Relaxed surfaces of ThNi4Al (Cmmm)

Miller indices refer to the conventional cell with roughly a = 5.0 Å, b = 8.5 Å, c = 4.0 Å. A slab's termination, or an adsorbate's site, needn't be the most stable one. Unless it was free, the lattice is the bulk crystal's, which may come from another functional.

A (110) slab (4 Al, 16 Ni and 4 Th atoms), relaxed in r2SCAN with the first 12 atoms held:
24
Lattice="4.0631 0 0 0 4.8854 0 0 0 31.5859" pbc="T T F"
Th 0 0 12.161
Ni 2.032 2.443 12.161
Ni 0 2.348 13.598
Ni 2.032 1.111 14.336
Al 2.032 3.554 14.336
Ni 0 4.759 15.074
Th 0 2.222 16.512
Ni 2.032 4.665 16.512
Ni 0 4.57 17.949
Al 2.032 0.89 18.687
Ni 2.032 3.333 18.687
Ni 0 2.096 19.425
Ni 2.032 0.322 7.884
Th 0 2.644 7.875
Ni 0 0.136 9.214
Ni 2.032 3.735 9.893
Al 2.032 1.326 10.005
Ni 0 2.531 10.67
Ni 2.032 2.028 20.869
Th 0 4.419 20.873
Ni 0 1.925 22.435
Ni 2.032 0.607 22.827
Al 2.032 3.064 23.187
Ni 0 4.437 23.447

A (010) slab (4 Al, 16 Ni and 4 Th atoms), relaxed in r2SCAN with the first 9 atoms held:
24
Lattice="4.0631 0 0 0 5.1013 0 0 0 30.8731" pbc="T T F"
Ni 0 0 13.39
Ni 2.032 1.275 14.06
Ni 2.032 3.826 14.06
Ni 0 2.551 14.73
Th 0 0 16.143
Al 2.032 2.551 16.143
Ni 0 2.551 17.557
Ni 2.032 1.275 18.227
Ni 2.032 3.826 18.227
Al 2.032 2.551 7.768
Th 0 0 7.952
Ni 0 2.551 9.178
Ni 2.032 1.255 9.844
Ni 2.032 3.846 9.844
Ni 0 0 10.588
Al 2.032 0 11.974
Th 0 2.551 11.968
Ni 0 0 18.902
Al 2.032 0 20.337
Th 0 2.551 20.308
Ni 0 0 21.955
Ni 2.032 1.324 22.279
Ni 2.032 3.777 22.279
Ni 0 2.551 22.772

A (100) slab (10 Al, 40 Ni and 10 Th atoms), relaxed in r2SCAN:
60
Lattice="8.1262 0 0 0 8.3334 0 0 0 28.3732" pbc="T T F"
Ni 6.095 1.544 8.171
Ni 6.095 6.789 8.171
Al 6.095 4.167 8.813
Al 2.032 4.167 8.984
Th 4.089 0 9.136
Th 8.101 0 9.136
Ni 4.095 2.829 9.231
Ni 8.095 2.829 9.231
Ni 4.095 5.505 9.231
Ni 8.095 5.505 9.231
Ni 2.032 2.054 10.317
Ni 2.032 6.28 10.317
Ni 6.095 2.076 10.433
Ni 6.095 6.258 10.433
Al 2.032 0 11.629
Ni 0.008 1.382 11.613
Ni 4.055 1.382 11.613
Th 4.078 4.167 11.621
Th 8.112 4.167 11.621
Ni 0.008 6.951 11.613
Ni 4.055 6.951 11.613
Al 6.095 0 11.691
Ni 2.032 2.093 12.891
Ni 6.095 2.087 12.932
Ni 2.032 6.241 12.891
Ni 6.095 6.246 12.932
Th 0 0 14.187
Th 4.063 0 14.187
Ni 0 2.767 14.187
Ni 4.063 2.767 14.187
Al 2.032 4.167 14.171
Al 6.095 4.167 14.202
Ni 0 5.566 14.187
Ni 4.063 5.566 14.187
Ni 2.032 2.087 15.441
Ni 2.032 6.246 15.441
Ni 6.095 2.093 15.482
Ni 6.095 6.241 15.482
Al 2.032 0 16.682
Al 6.095 0 16.744
Ni 4.071 1.382 16.76
Ni 8.118 1.382 16.76
Th 0.014 4.167 16.752
Th 4.049 4.167 16.752
Ni 4.071 6.951 16.76
Ni 8.118 6.951 16.76
Ni 2.032 2.076 17.94
Ni 2.032 6.258 17.94
Ni 6.095 2.054 18.056
Ni 6.095 6.28 18.056
Ni 0.031 2.829 19.142
Ni 4.032 2.829 19.142
Ni 0.031 5.505 19.142
Ni 4.032 5.505 19.142
Th 0.026 0 19.237
Th 4.038 0 19.237
Al 6.095 4.167 19.39
Al 2.032 4.167 19.56
Ni 2.032 1.544 20.202
Ni 2.032 6.789 20.202

A (201) slab (10 Al, 40 Ni and 10 Th atoms), relaxed in r2SCAN:
60
Lattice="6.3542 0 0 -1.7794 12.5832 0 0 0 26.4213" pbc="T T F"
Al -1.645 12.483 7.894
Th 1.58 4.221 8.911
Th 0.683 10.369 8.886
Ni 2.072 0.715 9.015
Ni 0.003 2 9.029
Ni -0.919 8.143 9.044
Ni 4.158 10.421 8.994
Ni 2.623 12.332 9.021
Ni 5.116 4.219 9.085
Ni 3.585 6.034 9.059
Ni 1.147 6.953 9.066
Al 4.029 2.071 9.791
Al 3.114 8.297 9.822
Ni 1.844 2.176 10.965
Ni 3.578 4.175 10.992
Ni 0.947 8.456 10.984
Ni 2.684 10.458 10.953
Ni 3.156 0.02 11.061
Th 6.326 0.029 11.07
Ni 5.901 3.16 11.104
Ni 2.281 6.302 11.107
Th 5.452 6.305 11.1
Ni 5.004 9.451 11.053
Al 1.437 4.279 12.138
Al 0.536 10.567 12.107
Ni 1.939 0.175 13.185
Ni 0.579 2.257 13.211
Th 3.756 2.257 13.211
Ni 5.574 4.338 13.236
Ni 3.319 5.4 13.235
Ni 1.065 6.462 13.241
Ni -0.311 8.548 13.211
Th 2.866 8.548 13.211
Ni 4.668 10.634 13.18
Ni 2.413 11.696 13.186
Al 6.075 0.235 14.283
Al 5.197 6.529 14.315
Ni 1.611 1.353 15.318
Th 0.28 10.791 15.321
Ni 3.451 10.795 15.314
Ni 3.934 0.338 15.43
Th 1.186 4.484 15.351
Ni 4.356 4.493 15.36
Ni 0.729 7.646 15.368
Ni 4.786 8.64 15.437
Ni 5.668 2.337 15.456
Ni 3.048 6.638 15.468
Al 3.483 2.442 16.63
Al 2.619 8.799 16.599
Ni 2.396 0.294 17.336
Ni 1.155 2.513 17.392
Ni 5.44 3.799 17.406
Ni 3.109 4.764 17.4
Ni 1.575 6.675 17.427
Ni 0.298 8.953 17.378
Ni 4.585 10.143 17.355
Ni 2.148 11.063 17.362
Th 5.932 0.292 17.51
Th 5.049 6.727 17.536
Al 1.024 4.613 18.528

A (131) slab (10 Al, 40 Ni and 10 Th atoms), relaxed in r2SCAN:
60
Lattice="8.7128 0 0 -0.2474 9.4785 0 0 0 26.0776" pbc="T T F"
Ni 0.07 0.511 8.284
Al 2.3 1.127 8.819
Al 6.539 5.812 8.83
Th -0.022 3.347 8.892
Ni 5.73 3.519 8.933
Ni 1.398 8.222 8.851
Th 4.238 8.228 8.927
Ni 6.972 8.241 8.917
Ni 6.614 1.156 8.969
Ni 2.863 3.56 9.01
Ni 2.193 5.884 8.992
Ni -0.098 6.51 9.85
Ni 4.354 1.736 9.87
Ni 1.288 4.687 10.889
Th 4.253 4.748 10.942
Ni 7.222 4.721 10.915
Ni 6.304 7.064 10.933
Th -0.229 9.473 10.931
Ni 2.717 9.471 10.946
Ni 5.517 9.452 10.943
Ni 2.099 2.335 10.957
Al 6.462 2.379 10.968
Al 2.002 7.116 10.96
Ni 8.592 2.971 11.975
Ni 4.111 7.713 11.983
Ni 7.148 1.256 13.032
Al 1.993 3.625 13.039
Ni 6.349 3.625 13.039
Ni 2.656 5.992 13.027
Ni 5.55 5.995 13.045
Th 8.461 5.994 13.021
Ni 1.869 8.365 13.039
Al 6.225 8.365 13.039
Ni 1.329 1.259 13.05
Th 4.238 1.257 13.057
Ni 4.106 4.28 14.103
Ni 8.34 9.016 14.094
Al 1.984 0.135 15.118
Ni 6.394 0.187 15.144
Th 8.445 2.503 15.136
Ni 1.886 4.916 15.12
Al 6.236 4.872 15.11
Ni 1.021 7.258 15.132
Th 3.967 7.256 15.147
Ni 6.934 7.277 15.135
Ni 5.476 2.53 15.163
Ni 2.697 2.564 15.189
Ni 4.083 0.741 16.228
Ni 8.344 5.515 16.208
Ni 1.792 1.367 17.085
Ni 1.122 3.691 17.067
Ni 6.968 3.732 17.145
Ni 6.084 6.095 17.109
Al 6.159 1.439 17.248
Th 4.008 3.904 17.186
Ni 2.339 8.507 17.227
Ni 5.478 8.488 17.161
Th 8.212 8.501 17.15
Al 1.685 6.124 17.258
Ni 3.915 6.74 17.794

A (041) slab (12 Al, 48 Ni and 12 Th atoms), relaxed in r2SCAN:
72
Lattice="9.4817 0 0 2.7446 9.8265 0 0 0 26.7431" pbc="T T F"
Th 9.05 0.118 8.106
Ni 4.78 1.324 8.548
Ni 6.127 6.219 8.551
Al 2.429 1.954 8.735
Al 3.803 6.899 8.733
Ni 7.16 2.022 8.9
Ni 7.777 4.364 8.926
Ni 8.511 6.97 8.92
Ni 9.198 9.301 8.899
Ni 9.542 2.662 9.04
Ni 10.897 7.514 9.035
Th 4.921 3.928 9.638
Th 6.312 8.823 9.627
Ni 9.732 5.224 10.121
Ni 8.227 0.357 10.475
Ni 1.163 0.969 10.538
Ni 3.236 8.396 10.537
Ni 1.876 3.468 10.551
Ni 2.552 5.89 10.55
Al 7.291 5.904 10.637
Al 5.885 1.013 10.658
Ni 3.534 1.659 10.928
Ni 4.913 6.574 10.932
Th 8.371 2.996 11.508
Th 9.728 7.842 11.497
Ni 3.66 4.281 12.094
Ni 5.018 9.186 12.067
Ni 4.641 0.008 12.43
Al 10.774 4.934 12.41
Ni 6.716 7.403 12.43
Al 9.437 0.015 12.492
Ni 5.327 2.497 12.464
Ni 6.02 4.936 12.461
Ni 7.032 0.673 12.801
Ni 8.413 5.604 12.777
Th 2.349 2.014 13.373
Th 3.698 6.89 13.37
Ni 8.497 8.231 13.942
Ni 7.116 3.3 13.966
Ni 8.813 1.501 14.314
Al 4.755 3.97 14.334
Ni 9.509 3.968 14.282
Ni 10.202 6.407 14.279
Al 6.092 8.889 14.251
Ni 10.888 8.896 14.314
Ni 2.387 4.623 14.649
Ni 3.773 9.544 14.676
Th 5.801 1.062 15.246
Th 7.158 5.908 15.236
Ni 1.134 2.33 15.811
Ni 2.513 7.245 15.815
Al 8.238 3 16.106
Al 9.643 7.891 16.085
Ni 2.811 0.508 16.206
Ni 3.495 3.014 16.193
Ni 4.171 5.436 16.192
Ni 4.884 7.935 16.205
Ni 7.302 8.547 16.269
Ni 5.797 3.68 16.622
Th 9.216 0.081 17.116
Th 10.608 4.976 17.105
Ni 4.632 1.39 17.708
Ni 5.987 6.242 17.703
Ni 7.018 1.934 17.823
Ni 7.751 4.541 17.817
Ni 8.369 6.882 17.843
Ni 9.075 9.429 17.844
Al 2.244 2.006 18.01
Al 3.618 6.95 18.008
Ni 9.402 2.685 18.192
Ni 10.748 7.58 18.195
Th 6.479 8.786 18.637

A (221) slab (12 Al, 48 Ni and 12 Th atoms), relaxed in r2SCAN:
72
Lattice="9.4817 0 0 -2.2898 9.4987 0 0 0 27.127" pbc="T T F"
Th 0.21 0.112 8.096
Al 5.96 2.869 8.689
Ni 3.505 3.361 8.677
Al 4.771 7.612 8.696
Ni 2.314 8.114 8.682
Ni 1.282 2.475 8.834
Ni -0.082 7.784 8.865
Ni 6.411 0.47 8.965
Ni 5.222 5.259 9.007
Ni 7.082 6.921 9.131
Ni 8.229 2.039 9.161
Th 2.384 5.588 9.591
Th 3.569 0.842 9.733
Ni 7.107 4.349 10.231
Ni 5.916 9.051 10.384
Al -0.087 3.665 10.553
Ni 4.71 3.609 10.735
Ni -0.666 6.038 10.654
Ni 3.545 8.338 10.729
Ni 0.493 1.241 10.757
Al -1.22 8.381 10.802
Ni 2.272 3.009 11
Ni 1.163 7.687 11.004
Th 6.954 1.729 11.636
Th 5.824 6.399 11.617
Ni 1.077 5.153 12.153
Ni 2.19 0.395 12.329
Ni 3.976 2.084 12.598
Al 3.382 4.466 12.594
Ni 8.155 4.483 12.584
Ni 2.833 6.83 12.59
Al 2.262 9.202 12.611
Ni 6.978 9.235 12.634
Ni 4.615 8.557 12.924
Ni 5.742 3.808 12.968
Th 0.924 2.587 13.537
Th -0.139 7.199 13.589
Ni 5.652 1.229 14.203
Ni 4.525 5.978 14.158
Ni 3.289 0.551 14.493
Al 8.005 0.584 14.516
Ni 7.434 2.956 14.537
Ni 2.112 5.303 14.543
Al 6.885 5.32 14.533
Ni 6.291 7.702 14.529
Ni -1.405 9.392 14.798
Ni -0.291 4.633 14.974
Th 4.443 3.387 15.51
Th 3.313 8.057 15.491
Ni -0.378 2.099 16.123
Ni -1.487 6.777 16.127
Al 2.005 1.405 16.325
Ni 6.722 1.448 16.398
Ni 5.557 6.177 16.391
Ni 0.292 8.545 16.37
Ni 1.451 3.748 16.473
Al 0.872 6.121 16.574
Ni 4.351 0.735 16.743
Ni 3.16 5.437 16.896
Th 6.698 8.944 17.394
Th 7.883 4.198 17.536
Ni 3.185 2.865 17.995
Ni 2.038 7.747 17.966
Ni 5.045 4.527 18.12
Ni 3.856 9.316 18.162
Ni 0.867 2.002 18.262
Ni -0.497 7.311 18.293
Ni 7.953 1.672 18.445
Al 5.496 2.174 18.431
Ni 6.762 6.425 18.45
Al 4.307 6.917 18.438
Th 2.866 0.175 19.031

A (130) slab (5 Al, 20 Ni and 5 Th atoms), relaxed in r2SCAN with the first 12 atoms held:
30
Lattice="4.0631 0 0 0 8.7128 0 0 0 26.6197" pbc="T T F"
Ni 0 1.564 11.448
Ni 2.032 0.124 11.469
Th 0 4.48 11.469
Ni 0 7.396 11.491
Al 2.032 2.24 12.689
Ni 2.032 6.596 12.689
Th 0 0 13.909
Ni 0 2.916 13.931
Ni 2.032 4.356 13.909
Ni 0 5.797 13.887
Ni 2.032 2.116 15.129
Al 2.032 6.473 15.129
Al 2.032 2.6 7.849
Ni 2.032 6.934 8.055
Th 0 0.193 9.016
Ni 0 3.184 9.006
Ni 0 5.97 8.993
Ni 2.032 4.634 9.105
Ni 2.032 2.315 10.243
Al 2.032 6.727 10.304
Th 0 4.201 16.331
Ni 0 7.144 16.281
Ni 0 1.32 16.383
Ni 2.032 8.619 16.422
Ni 2.032 6.442 17.635
Al 2.032 1.992 17.67
Ni 2.032 4.219 18.521
Ni 0 5.508 18.609
Th 0 8.296 18.575
Ni 0 2.883 18.704
